Relaxed structures from a DFT study of gaseous CrO2HEt; name: ethylhydridodioxochromium

They can include metastable forms and fragments. An ion may have rearranged or come apart. Learned potentials proposed many of the starting structures.

The neutral form of Cr(O)2HEt (2 C, 1 Cr, 6 H and 2 O atoms, singlet), relaxed in ωB97X-D3(BJ):
11
pbc="F F F"
Cr -0.831 -0.815 -0.19
O -0.444 -2.296 0.048
O -1.828 -0.557 -1.346
H -1.768 -0.578 1.037
C 0.525 0.869 0.558
C 0.845 0.122 -0.684
H 1.233 0.728 1.373
H -0.461 0.485 1.06
H 0.28 1.919 0.411
H 0.746 0.662 -1.618
H 1.703 -0.539 -0.649

The cation of Cr(O)2HEt (2 C, 1 Cr, 6 H and 2 O atoms, charge +1, doublet), relaxed in ωB97X-D3(BJ):
11
pbc="F F F"
Cr -0.745 -0.693 -0.278
O -0.309 -2.091 -0.639
O -2.126 0.149 -0.809
H -2.912 0.007 -1.351
C 0.823 0.296 1.021
C 0.847 0.429 -0.464
H 1.671 -0.245 1.438
H -0.045 -0.388 1.403
H 0.599 1.217 1.558
H 0.547 1.388 -0.881
H 1.651 -0.067 -0.998

The anion of Cr(O)2HEt (2 C, 1 Cr, 6 H and 2 O atoms, charge -1, doublet), relaxed in ωB97X-D3(BJ):
11
pbc="F F F"
Cr -0.487 -1.105 -0.997
O -1.952 -0.578 -1.326
O -0.167 -2.425 -0.167
H 0.36 -1.145 -2.363
C 0.016 0.795 1.222
C 0.545 0.419 -0.162
H -1.036 1.095 1.167
H 0.574 1.625 1.683
H 0.07 -0.059 1.904
H 1.595 0.11 -0.111
H 0.482 1.268 -0.851

The neutral form of Cr(O)HEt (2 C, 1 Cr, 6 H and 1 O atoms, triplet), relaxed in ωB97X-D3(BJ):
10
pbc="F F F"
Cr -1.347 0.08 0.273
O -2.434 -0.86 0.841
H -1.945 1.334 -0.576
C 0.825 -0.123 -0.676
C 0.553 -0.028 0.82
H 1.539 0.611 -1.051
H 1.12 -1.123 -0.993
H -0.088 0.119 -1.306
H 0.859 -0.901 1.39
H 0.919 0.891 1.278

The cation of Cr(O)HEt (2 C, 1 Cr, 6 H and 1 O atoms, charge +1, quartet), relaxed in ωB97X-D3(BJ):
10
pbc="F F F"
Cr -0.864 1.013 0.189
O -2.458 0.361 0.194
H -2.912 -0.48 0.067
C 0.909 -0.172 -0.656
C 0.699 0.009 0.822
H 1.847 0.232 -1.035
H 0.742 -1.188 -1.01
H 0.151 0.428 -1.296
H 0.482 -0.883 1.404
H 1.404 0.679 1.321

The anion of Cr(O)HEt (2 C, 1 Cr, 6 H and 1 O atoms, charge -1, quartet), relaxed in ωB97X-D3(BJ):
10
pbc="F F F"
Cr 1.348 1.114 0.283
O 1.451 1.415 1.872
H 2.658 1.528 -0.758
C -0.82 -1.088 0.129
C -0.41 0.261 -0.477
H -0.023 -1.833 0.017
H -1.729 -1.522 -0.32
H -1.003 -0.99 1.204
H -0.226 0.144 -1.559
H -1.247 0.971 -0.392

The neutral form of Cr(O)2Et (2 C, 1 Cr, 5 H and 2 O atoms, doublet), relaxed in ωB97X-D3(BJ):
10
pbc="F F F"
Cr -0.924 0.31 -0.897
O -2.424 0.215 -0.463
O -0.482 0.405 -2.394
C 0.677 0.41 0.718
C 0.223 -0.903 0.138
H 0.128 1.323 0.256
H 0.444 0.546 1.773
H 1.713 0.667 0.504
H -0.319 -1.548 0.821
H 0.964 -1.427 -0.457

The cation of Cr(O)2Et (2 C, 1 Cr, 5 H and 2 O atoms, charge +1, singlet), relaxed in ωB97X-D3(BJ):
10
pbc="F F F"
Cr 0.036 -1.274 0.362
O -1.04 -2.185 -0.22
O 0.378 -1.576 1.818
C 0.573 0.721 -0.626
C -0.624 0.564 0.272
H 1.326 1.399 -0.226
H 1.207 -0.236 -0.76
H 0.312 0.938 -1.661
H -0.568 1.043 1.245
H -1.599 0.606 -0.204

The anion of Cr(O)2Et (2 C, 1 Cr, 5 H and 2 O atoms, charge -1, triplet), relaxed in ωB97X-D3(BJ):
10
pbc="F F F"
Cr -0.366 -1.42 1.005
O -0.725 -2.46 -0.179
O -0.164 -1.646 2.592
C 0.415 0.698 -1.041
C -0.172 0.548 0.367
H 0.502 1.747 -1.368
H 1.417 0.259 -1.101
H -0.197 0.169 -1.777
H 0.451 1.08 1.097
H -1.161 1.027 0.406
